Relaxed point defects in InCuMo2O8 (P-1)

Each is one defect in a periodic cell, named by the atoms that it adds and removes. Nearby atoms may have rearranged, and its site needn't be the most stable one. Unless it was free, the lattice is the bulk crystal's, which may come from another functional.

One O vacancy (Cu4In4Mo8O31, charge +2), loosely relaxed in r2SCAN:
47
Lattice="3.7041 -5.0253 7.4163 3.2942 5.1368 7.8252 -7.2886 -4.6938 6.356" pbc="T T T"
O -2.56 -1.782 2.997
Mo -4.287 -2.925 5.145
Mo 1.242 -3.145 5.626
O -0.084 1.325 5.613
O 1.49 -1.439 6.054
O -5.475 -3.594 6.248
O 0.072 -3.786 6.772
In -1.811 -4.821 6.955
O 2.712 1.108 7.068
In 0.814 0.148 7.25
O -1.076 -0.885 7.404
O -6.385 -5.672 8.049
O -2.529 -3.227 8.154
O -0.894 -5.94 8.529
O 2.743 -3.407 8.542
O 0.008 1.661 8.495
Mo -2.192 -1.556 8.577
O 1.708 -0.785 9.014
Mo 2.497 -2.156 9.726
O -4.335 -6.731 9.764
O -1.39 -1.531 10.124
O 4.051 -1.706 10.371
O -4.053 -2.605 10.833
O 1.422 -2.825 11.189
Cu -0.522 -2.808 11.273
Cu 2.261 2.536 11.351
O 3.824 1.79 11.85
Mo -3.388 -2.763 12.437
O -1.762 -3.675 12.466
Mo 2.119 -2.825 12.961
O -0.427 -6.23 13.062
O -3.125 -1.146 13.062
O 0.549 1.33 13.125
O 2.367 -1.176 13.422
O 6.082 1.082 13.558
O 0.967 -3.535 14.059
In -0.862 -4.6 14.243
O -0.338 -0.826 14.96
In 6.982 0.104 15.238
O -1.944 -3.192 15.292
O 5.173 -0.974 15.566
Mo -1.626 -1.529 15.934
O -0.098 -5.657 15.96
Mo 3.915 -1.715 16.541
Cu -1.461 -6.616 17.108
Cu 0.456 -2.375 18.233
O 2.046 -3.03 18.77

One Cu vacancy (Cu3In4Mo8O32, charge -1), loosely relaxed in r2SCAN:
47
Lattice="3.7041 -5.0253 7.4163 3.2942 5.1368 7.8252 -7.2886 -4.6938 6.356" pbc="T T T"
In 0.001 0.001 0.002
O -2.455 -1.659 2.976
Mo -4.216 -2.918 5.047
Mo 1.279 -3.121 5.552
O -0.233 1.095 5.719
O -5.419 -3.629 6.1
O 1.456 -1.447 6.066
O 0.081 -3.84 6.612
In -1.792 -4.858 6.89
O 2.536 1.186 6.93
In 0.755 0.108 7.359
O -1.096 -0.973 7.593
O -6.407 -5.738 8.041
O -2.496 -3.309 8.162
O -0.899 -5.906 8.558
O 0.033 1.686 8.618
O 2.994 -3.5 8.68
Mo -2.305 -1.617 8.696
O 1.657 -0.905 9.011
Mo 3.189 -1.82 9.263
O -4.249 -6.49 9.887
Cu -2.696 -7.287 10.35
O -1.598 -1.346 10.305
O -3.904 -2.773 10.67
Cu -0.138 -2.269 10.8
O 3.632 -1.79 10.913
Cu 2.403 2.699 11.249
O 1.316 -3.206 11.292
O 3.956 1.903 11.711
Mo -3.471 -2.751 12.322
O -1.945 -3.671 12.581
Mo 2.013 -2.96 12.907
O -3.279 -1.082 12.925
O -0.318 -6.267 12.977
O 0.608 1.321 13.044
O 2.213 -1.271 13.444
O 6.119 1.154 13.558
O 0.8 -3.604 14.003
In -1.046 -4.691 14.234
O -2.829 -5.767 14.637
O -0.369 -0.747 14.986
O -1.748 -3.139 15.53
O 5.13 -0.95 15.501
O -0.061 -5.676 15.877
Mo -1.568 -1.466 16.045
Mo 3.926 -1.663 16.553
O 2.164 -2.924 18.624

One In vacancy (Cu4In3Mo8O32, charge -3), loosely relaxed in r2SCAN:
47
Lattice="3.7041 -5.0253 7.4163 3.2942 5.1368 7.8252 -7.2886 -4.6938 6.356" pbc="T T T"
O -2.419 -1.672 2.848
Cu -0.564 -1.639 2.848
Mo -4.073 -2.774 5.087
O -2.544 -3.708 5.254
Mo 1.186 -3.074 5.627
O -0.199 1.125 5.727
O 1.581 -1.418 6.218
O -5.106 -3.315 6.313
O 0.086 -3.892 6.768
O 2.546 1.248 7.101
In 0.754 0.124 7.401
O -1.112 -1.039 7.495
O -2.476 -3.326 8.293
O -6.247 -5.706 8.426
O 2.77 -3.402 8.456
Mo -2.279 -1.613 8.672
O -0.179 1.458 8.72
Mo 3.152 -1.885 9.118
O 1.667 -0.873 9.076
O -3.931 -6.773 9.635
O -1.536 -1.299 10.257
O -3.962 -2.528 10.778
Cu -0.139 -2.302 10.788
O 3.668 -2.043 10.848
O 1.255 -3.302 11.33
Cu 5.35 -2.444 11.347
O 3.614 2.23 11.948
O -1.963 -3.737 12.523
Mo -3.438 -2.709 12.5
O -0.111 -6.052 12.88
Mo 1.997 -2.978 12.915
O 5.941 1.132 13.129
O -3.033 -1.202 13.174
O 2.185 -1.266 13.297
O 0.828 -3.553 14.09
In -1.039 -4.716 14.2
O -2.83 -5.84 14.521
In 1.502 0.273 14.705
O -0.375 -0.697 14.808
O 4.812 -1.277 15.276
O -1.864 -3.17 15.381
O -0.081 -5.712 15.871
Mo -1.488 -1.5 15.947
O 2.248 -0.884 16.332
Mo 3.777 -1.816 16.502
Cu 0.256 -2.915 18.708
O 2.112 -2.91 18.744

One In vacancy (Cu4In3Mo8O32, charge -2, atomic moments summing to 1 μB), loosely relaxed in r2SCAN:
47
Lattice="3.7041 -5.0253 7.4163 3.2942 5.1368 7.8252 -7.2886 -4.6938 6.356" pbc="T T T"
O -2.411 -1.722 2.908
Cu -0.565 -1.624 2.853
Mo -4.067 -2.771 5.052
O -2.566 -3.73 5.247
Mo 1.159 -3.062 5.56
O -0.209 1.121 5.732
O 1.543 -1.427 6.149
O -5.148 -3.327 6.223
O 0.095 -3.89 6.699
O 2.537 1.242 7.106
In 0.751 0.127 7.396
O -1.098 -1.038 7.489
O -2.471 -3.326 8.267
O 2.792 -3.404 8.44
O -6.228 -5.717 8.505
Mo -2.271 -1.613 8.661
O -0.193 1.482 8.711
O 1.671 -0.879 9.045
Mo 3.161 -1.887 9.112
O -3.897 -6.781 9.714
O -1.534 -1.303 10.247
O -3.962 -2.525 10.787
Cu -0.138 -2.304 10.786
O 3.67 -2.045 10.84
O 1.256 -3.301 11.339
Cu 5.351 -2.443 11.349
O 3.583 2.227 11.866
Mo -3.445 -2.706 12.509
O -1.964 -3.727 12.555
O -0.1 -6.075 12.888
Mo 1.989 -2.977 12.925
O 5.924 1.144 13.054
O -3.055 -1.198 13.194
O 2.179 -1.263 13.32
O 0.815 -3.553 14.095
In -1.035 -4.717 14.206
O -2.821 -5.834 14.517
In 1.501 0.275 14.704
O -0.386 -0.697 14.876
O -1.831 -3.158 15.445
O 4.852 -1.266 15.37
O -0.07 -5.705 15.869
Mo -1.461 -1.512 16.012
O 2.266 -0.859 16.339
Mo 3.766 -1.819 16.538
Cu 0.258 -2.943 18.7
O 2.104 -2.864 18.683

One interstitial O atom (Cu4In4Mo8O33, charge -2), loosely relaxed in r2SCAN:
49
Lattice="3.7041 -5.0253 7.4163 3.2942 5.1368 7.8252 -7.2886 -4.6938 6.356" pbc="T T T"
O -2.447 -1.786 3.125
Cu -0.827 -2.488 3.605
Mo -4.12 -2.873 4.906
O -0.172 1.12 5.69
Mo 1.456 -3.048 5.819
O -5.26 -3.713 5.901
O 1.584 -1.289 6.067
O 0.125 -3.839 6.709
O 2.558 1.38 7.2
In 0.803 0.148 7.388
In 3.761 -4.774 7.621
O -1.044 -0.964 7.597
O 2.399 -3.11 7.948
O -2.484 -3.344 8.13
O -0.815 -5.873 8.561
Mo -2.255 -1.665 8.648
O 0.06 1.734 8.614
O 1.698 -0.855 9.006
Mo 3.175 -1.921 9.238
O 4.303 -3.594 9.332
Cu -5.414 -3.096 9.539
O -4.15 -6.248 9.872
O -1.675 -1.543 10.331
Cu -2.756 -7.296 10.422
O -4.17 -2.837 10.832
Cu -0.227 -2.535 10.774
O 3.222 -1.919 11.009
O 1.185 -3.534 11.253
O 4.059 2.01 11.997
Mo -3.548 -2.618 12.474
O -1.999 -3.502 12.734
Mo 2.047 -2.999 12.741
O -0.413 -6.23 12.935
O -3.401 -0.929 12.939
O 0.731 1.415 12.993
O 2.108 -1.313 13.342
O 0.877 -3.661 13.907
In -1.017 -4.668 14.265
In 1.589 0.263 14.642
O -2.842 -5.612 14.841
O -0.286 -0.736 14.918
O -1.427 -3.202 15.744
O 5.237 -0.901 15.725
O -3.038 -0.84 15.74
O -0.046 -5.782 15.863
Mo -1.423 -1.467 16.051
Mo 3.978 -1.656 16.658
O 2.18 -2.905 18.501
O -0.997 -3.494 19.798

One interstitial O atom (Cu4In4Mo8O33, charge -1, atomic moments summing to 0.9 μB), loosely relaxed in r2SCAN:
49
Lattice="3.7041 -5.0253 7.4163 3.2942 5.1368 7.8252 -7.2886 -4.6938 6.356" pbc="T T T"
O -2.512 -1.845 3.112
Cu 1.347 1.894 3.565
Mo -4.139 -2.898 4.935
O -0.086 1.165 5.617
Mo 1.452 -3.046 5.8
O -5.254 -3.646 6.056
O 1.558 -1.278 6.052
O 0.165 -3.807 6.758
O 2.628 1.353 7.236
In 0.823 0.165 7.377
In 3.801 -4.812 7.661
O -1.016 -0.916 7.697
O 2.531 -3.065 7.827
O -2.485 -3.317 8.107
O 0.056 1.757 8.543
O -0.789 -5.852 8.552
Mo -2.286 -1.651 8.655
Mo 3.201 -1.87 9.13
O 1.714 -0.855 9.067
O 4.069 -3.651 9.517
O -4.047 -6.477 9.806
O -1.831 -1.611 10.388
Cu -0.239 -2.395 10.797
O -4.357 -2.786 10.876
O 3.692 -1.758 10.918
O 1.362 -3.154 11.165
Cu 2.372 2.549 11.481
O 4 1.987 12.018
Mo -3.547 -2.614 12.458
O -1.995 -3.505 12.616
O -0.395 -6.209 12.829
Mo 2.096 -2.946 12.782
O -3.377 -0.946 12.962
O 0.741 1.407 12.993
O 2.243 -1.275 13.343
O 0.906 -3.678 13.843
In -1.012 -4.688 14.15
O -2.855 -5.691 14.593
In 1.615 0.294 14.648
O -0.183 -0.809 14.875
O -1.498 -3.259 15.602
O -0.084 -5.799 15.784
O 5.284 -0.872 15.758
O -2.918 -0.767 15.766
Mo -1.347 -1.536 15.99
Mo 3.987 -1.648 16.632
O 2.104 -3.031 18.589
Cu 0.271 -2.665 18.567
O -1.01 -3.567 19.747

One interstitial Cu atom (Cu5In4Mo8O32, charge +1), loosely relaxed in r2SCAN:
49
Lattice="3.7041 -5.0253 7.4163 3.2942 5.1368 7.8252 -7.2886 -4.6938 6.356" pbc="T T T"
In 0.003 -0.016 0.056
O -2.322 -1.798 2.936
Mo -4.194 -2.99 5.031
Mo 1.281 -3.146 5.62
O -0.201 1.168 5.643
O 1.418 -1.43 6.025
O -5.421 -3.692 6.058
O 0.074 -3.801 6.718
In -1.783 -4.817 6.981
O 2.614 1.138 7.028
In 0.706 0.152 7.291
O -1.169 -0.865 7.615
O -6.395 -5.746 8.06
O -2.57 -3.269 8.195
O -0.065 1.8 8.516
Mo -2.381 -1.567 8.658
O 3.012 -3.465 8.751
O -0.891 -5.629 8.902
O 1.572 -0.905 8.928
Mo 3.137 -1.743 9.132
O -4.26 -6.703 9.784
O -1.789 -1.483 10.339
Cu -2.67 -7.315 10.379
Cu -1.449 -4.789 10.554
Cu -0.169 -2.203 10.723
O -4.239 -2.726 10.769
O 3.747 -1.433 10.765
O 1.419 -2.838 11.306
Cu 2.47 2.524 11.301
O 3.997 1.721 11.792
O -1.99 -3.957 12.212
Mo -3.479 -2.829 12.343
O -0.281 -6.325 12.937
Mo 2.002 -2.914 12.981
O -3.196 -1.227 13.029
O 0.628 1.263 13.061
O 2.275 -1.32 13.721
O 6.13 1.141 13.658
O 0.739 -3.699 13.906
In -1.097 -4.781 14.133
O -2.964 -5.787 14.364
O -0.342 -0.747 14.997
O -1.846 -3.143 15.233
O 5.083 -0.884 15.558
O -0.224 -5.731 15.882
Mo -1.584 -1.535 15.947
Mo 3.899 -1.614 16.607
Cu -1.988 -6.896 17.582
O 2.234 -2.926 18.58

One interstitial In atom (Cu4In5Mo8O32, charge +3), loosely relaxed in r2SCAN:
49
Lattice="3.7041 -5.0253 7.4163 3.2942 5.1368 7.8252 -7.2886 -4.6938 6.356" pbc="T T T"
O -2.353 -1.869 2.932
Cu 1.504 2.392 3.953
Mo -4.238 -2.959 5.055
O -2.657 -3.704 5.397
Mo 1.409 -3.025 5.472
O -0.216 1.08 5.642
O -5.42 -3.634 6.149
O 1.54 -1.425 6.175
O 0.15 -3.88 6.332
In -1.7 -4.837 6.874
O 2.519 1.23 7.109
In 0.653 0.113 7.364
O -1.165 -1.064 7.563
O -6.309 -5.697 7.988
O -0.083 1.759 8.527
O -2.351 -3.525 8.57
O 2.925 -3.401 8.577
Mo -2.33 -1.657 8.707
O -0.894 -5.728 8.812
O 1.521 -0.88 9.08
Mo 3.099 -1.745 9.17
O -3.943 -6.223 9.939
In -2.27 -4.867 10.248
O -1.743 -1.286 10.32
O -4.158 -3.006 10.696
Cu -0.047 -1.91 10.668
O 3.737 -1.728 10.816
Cu 2.621 2.74 11.163
O 1.315 -2.92 11.336
O 4.345 2.262 11.53
O -2.109 -3.934 12.211
Mo -3.601 -2.794 12.384
O -0.496 -6.237 12.775
O -3.318 -1.146 12.895
Mo 1.971 -3 12.976
O 2.247 -1.394 13.679
In -3.591 -9.678 13.759
O 0.749 -3.784 13.964
In -1.102 -4.768 14.184
O -3.004 -5.635 14.499
O -0.333 -0.711 15.102
O -1.681 -3.079 15.415
O 5.125 -0.907 15.537
O -0.188 -5.941 15.798
Mo -1.535 -1.465 16.104
Mo 3.938 -1.66 16.575
Cu 0.496 -2.388 18.451
O 2.166 -3.132 18.644
O -1.008 -3.429 19.824

One interstitial In atom (Cu4In5Mo8O32, charge +1), loosely relaxed in r2SCAN:
49
Lattice="3.7041 -5.0253 7.4163 3.2942 5.1368 7.8252 -7.2886 -4.6938 6.356" pbc="T T T"
O -2.528 -1.624 2.876
Cu -0.975 -2.38 3.422
Cu 1.667 2.383 3.96
Mo -4.273 -2.876 5.058
O -2.677 -3.669 5.223
Mo 1.299 -3.037 5.535
O -0.141 1.163 5.703
O 1.505 -1.38 6.121
O -5.401 -3.575 6.197
O 0.124 -3.814 6.578
O 2.528 1.327 7.287
In 0.744 0.115 7.393
O -1.118 -0.974 7.502
O -6.388 -5.719 7.933
O -2.385 -3.42 8.266
O -0.825 -5.866 8.403
O 2.909 -3.456 8.596
Mo -2.279 -1.662 8.611
O -0.047 1.663 8.594
O 1.615 -0.91 9.097
Mo 3.155 -1.814 9.208
O -4.329 -6.415 9.897
O -1.638 -1.491 10.25
In -1.677 -4.776 10.441
Cu -2.851 -7.283 10.537
Cu -0.138 -2.424 10.683
O 3.841 -1.823 10.843
O -4.061 -3.07 10.862
O 1.423 -3.174 11.234
O 3.901 2.03 11.731
Mo -3.566 -2.721 12.541
O -2.028 -3.601 12.744
O -0.475 -6.166 12.845
O -3.301 -1.004 12.824
Mo 2.02 -3.007 12.903
O 2.176 -1.303 13.352
In -3.585 -9.649 13.711
O 0.809 -3.707 13.962
In -1.061 -4.718 14.323
O -2.943 -5.743 14.528
In 1.526 0.296 14.565
O -0.32 -0.739 15.008
O 5.205 -1.007 15.375
O -1.71 -3.142 15.578
O -0.154 -5.89 15.857
Mo -1.565 -1.441 16.026
Mo 3.977 -1.68 16.422
O 2.026 -2.992 18.689
O -1.119 -3.449 19.824

One interstitial In atom (Cu4In5Mo8O32, charge +2, atomic moments summing to 0.9 μB), loosely relaxed in r2SCAN:
49
Lattice="3.7041 -5.0253 7.4163 3.2942 5.1368 7.8252 -7.2886 -4.6938 6.356" pbc="T T T"
O -2.47 -1.571 2.861
Cu -0.84 -2.156 3.379
Cu 1.571 2.063 4.055
Mo -4.247 -2.832 5.042
O -2.661 -3.638 5.183
Mo 1.357 -2.939 5.522
O -0.116 1.078 5.735
O -5.398 -3.579 6.132
O 1.567 -1.349 6.245
O 0.135 -3.829 6.41
O 2.565 1.353 7.329
In 0.763 0.157 7.504
O -1.054 -1.015 7.659
O -2.465 -3.488 8.219
O 2.86 -3.408 8.448
O -0.911 -5.763 8.451
O -0.051 1.769 8.595
Mo -2.293 -1.723 8.654
Mo 3.162 -1.843 9.229
O 1.662 -0.881 9.179
O -4.062 -6.115 9.748
In -2.161 -4.788 10.147
O -1.755 -1.721 10.345
Cu -2.955 -7.344 10.666
Cu -0.335 -2.762 10.847
O -4.063 -3.289 10.877
O 3.768 -2.1 10.88
O 1.296 -3.377 11.338
O 4.099 2.385 11.674
Mo -3.572 -2.733 12.53
O -3.447 -0.99 12.689
O -1.986 -3.501 12.809
O -0.442 -6.151 12.916
Mo 2.032 -3.095 12.937
O 2.195 -1.373 13.319
O 0.88 -3.733 14.088
In -1.034 -4.691 14.361
In 1.551 0.273 14.453
O -2.888 -5.704 14.661
O -0.339 -0.777 14.805
O 5.141 -0.901 15.381
O -3.05 -0.594 15.643
O -1.602 -3.122 15.689
O -0.108 -5.888 15.898
Mo -1.499 -1.39 15.954
Mo 3.937 -1.578 16.447
O 2.056 -2.876 18.656
O -1.012 -3.311 19.717
In -0.294 -4.496 21.462

O in place of one Cu atom (Cu3In4Mo8O33, charge -1), loosely relaxed in r2SCAN:
48
Lattice="3.7041 -5.0253 7.4163 3.2942 5.1368 7.8252 -7.2886 -4.6938 6.356" pbc="T T T"
In 0.049 0.002 0.139
O -2.451 -1.871 3.04
Mo -4.184 -3.014 5.065
Mo 1.339 -3.187 5.571
O -0.346 0.909 5.588
O 1.481 -1.503 6.033
O -5.356 -3.703 6.165
O 0.13 -3.905 6.619
O 2.373 1.215 6.699
In -1.734 -4.897 6.984
In 0.683 0.048 7.248
O -1.14 -1.036 7.577
O -6.327 -5.779 8.123
O -2.378 -3.356 8.299
O -0.85 -5.983 8.645
O 0.076 1.627 8.559
Mo -2.333 -1.621 8.74
O 1.666 -1.013 8.847
O 3.117 -3.485 8.863
Mo 3.174 -1.775 9.421
O -4.147 -6.603 9.904
O -1.602 -1.078 10.274
O -3.766 -2.565 10.569
Cu -0.099 -1.938 10.704
O 1.43 -2.812 11.048
O 3.389 -0.743 11.02
O 3.852 -2.143 11.306
Cu 2.437 2.533 11.305
O 4.065 1.862 11.713
Mo -3.524 -2.723 12.274
O -2.099 -3.763 12.571
Mo 2.076 -2.928 12.739
O -0.401 -6.327 12.892
O -3.277 -1.132 13.043
O 0.67 1.287 13.138
O 0.706 -3.633 13.6
O 2.309 -1.399 13.618
O 6.19 1.119 13.658
In -1.058 -4.732 14.151
O -2.86 -5.809 14.763
O -0.307 -0.784 15.032
O -1.686 -3.187 15.488
O 5.189 -0.956 15.632
O -0.087 -5.721 15.767
Mo -1.502 -1.536 16.073
Mo 3.965 -1.755 16.595
Cu 0.648 -2.342 18.212
O 2.195 -3.154 18.659

Cu in place of one O atom (Cu5In4Mo8O31, charge +1), loosely relaxed in r2SCAN:
48
Lattice="3.7041 -5.0253 7.4163 3.2942 5.1368 7.8252 -7.2886 -4.6938 6.356" pbc="T T T"
O -2.447 -1.896 3.01
Mo -4.169 -3.009 5.047
Mo 1.299 -3.142 5.584
O -0.219 1.191 5.588
O 1.328 -1.406 5.87
O 2.86 -3.905 5.952
O -5.308 -3.718 6.168
In -7.178 -4.728 6.453
O 0.177 -3.74 6.783
O 2.553 1.212 6.941
In -1.718 -4.832 6.955
In 0.765 0.122 7.254
O -1.067 -0.889 7.597
O -2.57 -3.22 8.048
O -6.27 -5.784 8.086
O 0.045 1.693 8.491
O -0.764 -5.879 8.561
Mo -2.337 -1.556 8.603
O 3.245 -3.532 8.913
O 1.734 -0.92 8.924
Mo 3.216 -1.828 9.304
O -4.482 -7.035 9.998
O -1.767 -1.542 10.298
O -4.317 -2.627 10.647
Cu -0.096 -2.166 10.648
O 1.604 -2.771 10.977
Cu 5.06 -2.196 11.148
Cu 2.241 2.216 11.424
Cu 3.511 -0.548 11.595
O 3.781 1.338 11.89
Mo -3.546 -2.727 12.253
O -2.088 -3.758 12.36
Mo 2.073 -2.83 12.726
O -0.337 -6.322 12.896
O -3.252 -1.121 12.934
O 0.701 1.261 13.031
O 2.372 -1.141 13.323
O 0.726 -3.508 13.597
In -1.064 -4.702 14.022
O -2.832 -5.816 14.683
O -1.79 -3.157 15.27
O -0.163 -0.84 15.263
O 5.268 -0.956 15.603
O -0.087 -5.595 15.761
Mo -1.514 -1.616 16.073
Mo 4.006 -1.71 16.56
Cu 0.456 -2.552 18.279
O 2.122 -3.116 18.682

Cu in place of one O atom (Cu5In4Mo8O31, charge -1), loosely relaxed in r2SCAN:
48
Lattice="3.7041 -5.0253 7.4163 3.2942 5.1368 7.8252 -7.2886 -4.6938 6.356" pbc="T T T"
O -2.346 -1.926 2.992
Mo -4.139 -2.932 5.045
Mo 1.3 -3.185 5.566
O -0.271 1.078 5.631
O 1.282 -1.433 5.809
O 2.903 -3.897 5.921
O -5.321 -3.564 6.19
In -7.18 -4.653 6.482
O 0.214 -3.789 6.815
O 2.533 1.232 6.872
In -1.709 -4.855 6.963
In 0.777 0.059 7.259
O -1.093 -0.927 7.613
O -6.249 -5.678 8.131
O -2.548 -3.28 8.178
O 0.063 1.663 8.491
O -0.758 -5.927 8.598
Mo -2.356 -1.577 8.66
O 1.8 -0.815 8.941
O 3.098 -3.523 8.951
Mo 3.314 -1.789 9.162
O -4.489 -7.087 9.969
O -1.745 -1.408 10.334
O -4.256 -2.488 10.61
Cu -0.198 -2.24 10.766
O 1.357 -3.049 11.191
Cu 2.283 2.128 11.424
Cu 3.413 -0.707 11.558
O 3.787 1.208 11.897
Mo -3.54 -2.655 12.239
O -2.057 -3.66 12.302
Mo 2.035 -2.903 12.834
O -0.172 -6.252 12.873
O -3.216 -1.07 12.97
O 0.682 1.26 13.031
O 2.399 -1.156 13.308
O 0.752 -3.434 13.924
In -1.061 -4.665 14.024
O -2.81 -5.899 14.33
O -0.189 -0.899 15.178
O -1.972 -3.132 15.254
O 5.256 -0.958 15.581
O -0.137 -5.653 15.797
Mo -1.553 -1.614 16.052
Mo 4.03 -1.742 16.565
Cu -2.073 -6.702 17.243
Cu 0.475 -2.502 18.244
O 2.155 -2.993 18.659

Cu in place of one O atom (Cu5In4Mo8O31, charge -3), loosely relaxed in r2SCAN:
48
Lattice="3.7041 -5.0253 7.4163 3.2942 5.1368 7.8252 -7.2886 -4.6938 6.356" pbc="T T T"
O -2.389 -1.768 2.849
Cu 1.661 2.563 3.981
Mo -4.218 -2.918 5.005
Mo 1.226 -3.171 5.343
O 1.277 -1.476 5.723
O -0.081 1.036 5.86
O -5.438 -3.325 6.226
O 0.005 -3.898 6.411
In 0.882 -0.091 7.476
O -1.084 -1.097 7.655
O -6.44 -5.767 7.95
Cu 3.405 -0.03 8.076
O -2.517 -3.479 8.165
O -0.818 -5.841 8.498
O -0.049 1.689 8.531
O 2.753 -3.429 8.656
Mo -2.341 -1.779 8.674
Mo 2.688 -1.826 9.501
O -4.206 -6.266 9.856
O 1.071 -1.327 10
Cu -2.746 -7.203 10.363
O -1.758 -1.611 10.362
O -4.05 -2.845 10.781
O 3.804 -1.776 10.884
Cu 2.493 2.581 10.97
Cu -0.124 -2.475 11.084
O 4.027 1.76 11.456
O 1.399 -3.56 11.558
Mo -3.025 -2.342 12.182
O -1.472 -3.259 12.41
O -2.997 -0.619 12.689
O -0.155 -6.271 12.798
O 0.537 1.2 12.992
Mo 2.017 -3.234 13.17
O 2.145 -1.466 13.478
O -3.876 -3.08 13.553
In -3.573 -9.57 13.751
In -1.272 -4.845 14.196
O 0.841 -3.91 14.276
In 1.489 0.188 14.62
O -0.405 -0.758 14.883
O 5.207 -1.025 15.324
O -1.567 -3.132 15.684
O -0.166 -5.964 15.873
Mo -1.554 -1.433 16.042
Mo 3.972 -1.672 16.42
O 2.057 -2.949 18.613
O -1.163 -3.444 19.821

Cu in place of one O atom (Cu5In4Mo8O31, charge -2, atomic moments summing to 0.9 μB), loosely relaxed in r2SCAN:
48
Lattice="3.7041 -5.0253 7.4163 3.2942 5.1368 7.8252 -7.2886 -4.6938 6.356" pbc="T T T"
O -2.385 -1.705 2.858
Cu 1.656 2.543 3.942
Mo -4.23 -2.917 5.019
Mo 1.233 -3.165 5.378
O 1.281 -1.477 5.792
O -0.079 1.035 5.893
O -5.46 -3.368 6.212
O 0.017 -3.903 6.425
In 0.881 -0.07 7.503
O -1.051 -1.07 7.69
O -6.442 -5.742 7.94
Cu 3.403 -0.077 7.998
O -2.503 -3.455 8.153
O -0.813 -5.85 8.497
O 2.764 -3.412 8.556
O 0.007 1.704 8.557
Mo -2.323 -1.766 8.681
Mo 2.683 -1.855 9.461
O -4.22 -6.29 9.856
O 1.043 -1.403 9.927
Cu -2.741 -7.205 10.361
O -1.758 -1.631 10.376
O -4.057 -2.86 10.77
O 3.811 -1.773 10.83
Cu 2.484 2.628 11.023
Cu -0.127 -2.516 11.072
O 4.018 1.796 11.496
O 1.429 -3.54 11.557
Mo -3.04 -2.369 12.174
O -1.484 -3.279 12.41
O -3.016 -0.655 12.692
O -0.177 -6.273 12.827
O 0.532 1.216 12.999
Mo 2.02 -3.231 13.182
O -3.912 -3.1 13.526
O 2.154 -1.468 13.49
In -3.567 -9.593 13.729
In -1.266 -4.839 14.217
O 0.815 -3.891 14.266
In 1.49 0.192 14.621
O -0.4 -0.758 14.89
O 5.218 -0.988 15.348
O -1.604 -3.112 15.668
O -0.146 -5.946 15.885
Mo -1.56 -1.419 16.034
Mo 3.99 -1.649 16.433
O 2.068 -2.944 18.625
O -1.164 -3.463 19.829

Cu in place of one In atom (Cu5In3Mo8O32, charge -2), loosely relaxed in r2SCAN:
48
Lattice="3.7041 -5.0253 7.4163 3.2942 5.1368 7.8252 -7.2886 -4.6938 6.356" pbc="T T T"
Cu -0.052 -0.129 0.195
O -2.604 -1.748 3.099
Cu -1.026 -2.505 3.547
Mo -4.211 -2.867 5.135
O -2.613 -3.706 5.323
Mo 1.289 -3.133 5.556
O -0.199 1.158 5.704
O 1.476 -1.44 6.103
O -5.271 -3.512 6.307
O 0.152 -3.92 6.666
In -1.766 -4.843 6.914
O 2.55 1.222 7.021
In 0.75 0.106 7.344
O -1.151 -0.941 7.525
O -6.306 -5.658 8.144
O -2.404 -3.299 8.298
O 2.983 -3.509 8.408
O -0.907 -5.961 8.521
O 0.014 1.595 8.647
Mo -2.294 -1.579 8.693
O 1.596 -1.024 8.979
Mo 3.164 -1.903 9.057
O -4.25 -6.559 9.914
O -1.563 -1.249 10.28
O -3.946 -2.567 10.728
Cu -0.131 -2.223 10.784
O 3.725 -1.963 10.76
O 1.279 -3.217 11.321
O 3.856 1.875 11.755
Mo -3.476 -2.625 12.467
O -1.916 -3.488 12.625
O -0.38 -6.14 12.923
Mo 1.984 -2.966 12.934
O -3.336 -1.018 13.119
O 2.182 -1.26 13.357
O 0.82 -3.605 14.079
In -1.076 -4.66 14.24
O -2.913 -5.747 14.45
O -0.307 -0.739 15.016
O -1.829 -3.141 15.496
O 5.148 -1.04 15.656
O -0.135 -5.742 15.878
Mo -1.549 -1.459 16.063
Mo 3.898 -1.737 16.613
Cu -1.9 -7.125 17.615
Cu 0.338 -2.515 18.482
O 2.037 -3.096 18.792
O -1.166 -3.515 19.724

Cu in place of one In atom (Cu5In3Mo8O32, charge -1, atomic moments summing to 1 μB), loosely relaxed in r2SCAN:
48
Lattice="3.7041 -5.0253 7.4163 3.2942 5.1368 7.8252 -7.2886 -4.6938 6.356" pbc="T T T"
Cu 0.041 -0.004 0.087
O -2.578 -1.793 3.081
Mo -4.259 -2.923 5.11
O -2.659 -3.755 5.293
Mo 1.29 -3.153 5.613
O -0.175 1.178 5.672
O 1.462 -1.451 6.095
O -5.376 -3.613 6.231
O 0.149 -3.886 6.734
In -1.776 -4.844 6.922
O 2.58 1.212 7.047
In 0.742 0.126 7.322
O -1.147 -0.911 7.515
O -6.31 -5.645 8.1
O -2.449 -3.276 8.246
O -0.84 -5.908 8.531
O 3.026 -3.515 8.464
O 0.048 1.67 8.583
Mo -2.3 -1.564 8.663
O 1.616 -1.006 8.95
Mo 3.177 -1.872 9.067
O -4.285 -6.651 9.895
O -1.594 -1.28 10.268
O 3.761 -1.836 10.749
O -3.978 -2.586 10.781
Cu -0.12 -2.198 10.767
O 1.338 -3.133 11.284
Cu 2.238 2.517 11.442
O 3.844 1.795 11.838
Mo -3.471 -2.627 12.493
O -1.924 -3.5 12.606
Mo 2.003 -2.945 12.922
O -0.42 -6.219 12.952
O -3.318 -1.002 13.144
O 2.206 -1.252 13.393
O 0.816 -3.623 14.022
In -1.066 -4.665 14.225
O -2.921 -5.746 14.429
O -0.296 -0.767 15.034
O -1.866 -3.137 15.452
O 5.232 -0.958 15.67
O -0.144 -5.72 15.882
Mo -1.567 -1.473 16.046
Mo 3.962 -1.685 16.592
Cu -1.895 -7.06 17.639
Cu 0.198 -2.68 18.619
O 1.997 -3.066 18.757
O -1.131 -3.551 19.855
